Relaxed surfaces of Pt4Ag (R-3m)

Miller indices refer to the conventional cell with roughly a = 2.8 Å, c = 35.2 Å. A slab's termination, or an adsorbate's site, needn't be the most stable one. Unless it was free, the lattice is the bulk crystal's, which may come from another functional.

A (0001) slab with H added as an adsorbate (Ag4HPt16), relaxed in RPBE with the first 12 atoms held:
21
Lattice="5.6304 0 0 -2.8152 4.876 0 0 0 23.8325" pbc="T T F"
Ag 1.408 0.813 5.946
Ag 4.223 0.813 5.946
Ag 0 3.251 5.946
Ag 2.815 3.251 5.946
Pt 0 0 8.379
Pt 2.815 0 8.379
Pt -1.408 2.438 8.379
Pt 1.408 2.438 8.379
Pt 0 1.625 10.719
Pt 2.815 1.625 10.719
Pt -1.408 4.063 10.719
Pt 1.408 4.063 10.719
Pt 1.401 0.809 13.042
Pt 4.23 0.809 13.042
Pt 0 3.251 13.025
Pt 2.815 3.259 13.042
Pt 2.815 0.002 15.355
Pt 1.409 2.437 15.355
Pt 4.221 2.437 15.355
Pt 0 0 15.493
H 0 0 17.046

A (0001) slab with H added as an adsorbate (Ag4HPt16), relaxed in RPBE with the first 12 atoms held:
21
Lattice="5.6304 0 0 -2.8152 4.876 0 0 0 23.8325" pbc="T T F"
Ag 1.408 0.813 5.946
Ag 4.223 0.813 5.946
Ag 0 3.251 5.946
Ag 2.815 3.251 5.946
Pt 0 0 8.379
Pt 2.815 0 8.379
Pt -1.408 2.438 8.379
Pt 1.408 2.438 8.379
Pt 0 1.625 10.719
Pt 2.815 1.625 10.719
Pt -1.408 4.063 10.719
Pt 1.408 4.063 10.719
Pt 1.404 0.815 13.031
Pt 4.226 0.815 13.031
Pt 0 3.247 13.031
Pt 2.815 3.251 13.055
Pt 2.815 0 15.342
Pt 1.434 2.453 15.415
Pt 4.196 2.453 15.415
Pt 2.815 4.845 15.415
H 0 1.625 16.279

A (0001) slab with H added as an adsorbate (Ag4HPt16), relaxed in RPBE with the first 12 atoms held:
21
Lattice="5.6304 0 0 -2.8152 4.876 0 0 0 23.8325" pbc="T T F"
Ag 1.408 0.813 5.946
Ag 4.223 0.813 5.946
Ag 0 3.251 5.946
Ag 2.815 3.251 5.946
Pt 0 0 8.379
Pt 2.815 0 8.379
Pt -1.408 2.438 8.379
Pt 1.408 2.438 8.379
Pt 0 1.625 10.719
Pt 2.815 1.625 10.719
Pt -1.408 4.063 10.719
Pt 1.408 4.063 10.719
Pt 1.408 0.813 13.038
Pt 4.223 0.808 13.033
Pt 0.004 3.253 13.033
Pt 2.811 3.253 13.033
Pt -1.408 2.438 15.329
Pt 1.408 2.465 15.422
Pt 0.024 4.862 15.422
Pt 2.792 4.862 15.422
H 1.408 0.813 16.289

A (0001) slab with S added as an adsorbate (Ag4Pt16S), relaxed in RPBE with the first 12 atoms held:
21
Lattice="5.6304 0 0 -2.8152 4.876 0 0 0 23.8325" pbc="T T F"
Ag 1.408 0.813 5.946
Ag 4.223 0.813 5.946
Ag 0 3.251 5.946
Ag 2.815 3.251 5.946
Pt 0 0 8.379
Pt 2.815 0 8.379
Pt -1.408 2.438 8.379
Pt 1.408 2.438 8.379
Pt 0 1.625 10.719
Pt 2.815 1.625 10.719
Pt -1.408 4.063 10.719
Pt 1.408 4.063 10.719
Pt 1.403 0.815 13.015
Pt 4.227 0.815 13.015
Pt 0 3.246 13.015
Pt 2.815 3.251 13.142
Pt 2.815 0 15.274
Pt 1.456 2.466 15.45
Pt 4.175 2.466 15.45
Pt 2.815 4.821 15.45
S 0 1.625 16.992

A (0001) slab with S added as an adsorbate (Ag4Pt16S), relaxed in RPBE with the first 12 atoms held:
21
Lattice="5.6304 0 0 -2.8152 4.876 0 0 0 23.8325" pbc="T T F"
Ag 1.408 0.813 5.946
Ag 4.223 0.813 5.946
Ag 0 3.251 5.946
Ag 2.815 3.251 5.946
Pt 0 0 8.379
Pt 2.815 0 8.379
Pt -1.408 2.438 8.379
Pt 1.408 2.438 8.379
Pt 0 1.625 10.719
Pt 2.815 1.625 10.719
Pt -1.408 4.063 10.719
Pt 1.408 4.063 10.719
Pt 1.408 0.813 13.002
Pt 4.223 0.795 13.049
Pt 0.016 3.26 13.049
Pt 2.8 3.26 13.049
Pt -1.408 2.438 15.277
Pt 1.408 2.471 15.442
Pt 0.029 4.86 15.442
Pt 2.787 4.86 15.442
S 1.408 0.813 17.007
